Relaxed crystal structures

Sr3Nb4O12 (Im-3), relaxed in r2SCAN+rVV10:
{"group": "Im-3", "cell": {"a": 7.976}, "sites": [["Sr", "6b", 0, 0.5, 0.5], ["Nb", "8c", 0.25, 0.25, 0.25], ["O", "24g", 0, 0.2444, 0.2673]]}

Ba3Bi4O12 (Im-3m), relaxed in r2SCAN+rVV10:
{"group": "Im-3m", "cell": {"a": 8.528}, "sites": [["Ba", "6b", 0, 0.5, 0.5], ["Bi", "8c", 0.25, 0.25, 0.25], ["O", "24h", 0, 0.2611, 0.2611]]}

Na3Os4O12 (Im-3), relaxed in r2SCAN+rVV10:
{"group": "Im-3", "cell": {"a": 7.523}, "sites": [["Na", "6b", 0, 0.5, 0.5], ["Os", "8c", 0.25, 0.25, 0.25], ["O", "24g", 0, 0.2173, 0.2845]]}

Sr3Ta4O12 (Im-3), relaxed in r2SCAN+rVV10:
{"group": "Im-3", "cell": {"a": 7.969}, "sites": [["Sr", "6b", 0, 0.5, 0.5], ["Ta", "8c", 0.25, 0.25, 0.25], ["O", "24g", 0, 0.2474, 0.2639]]}

BaBiO3 (Pm-3m), relaxed in r2SCAN+rVV10:
{"group": "Pm-3m", "cell": {"a": 4.354}, "sites": [["Ba", "1b", 0.5, 0.5, 0.5], ["Bi", "1a", 0, 0, 0], ["O", "3d", 0.5, 0, 0]]}

BaPbO3 (Pm-3m), relaxed in r2SCAN+rVV10:
{"group": "Pm-3m", "cell": {"a": 4.275}, "sites": [["Ba", "1b", 0.5, 0.5, 0.5], ["Pb", "1a", 0, 0, 0], ["O", "3d", 0.5, 0, 0]]}

KBiO3 (Pm-3m), relaxed in r2SCAN+rVV10:
{"group": "Pm-3m", "cell": {"a": 4.174}, "sites": [["K", "1b", 0.5, 0.5, 0.5], ["Bi", "1a", 0, 0, 0], ["O", "3d", 0.5, 0, 0]]}
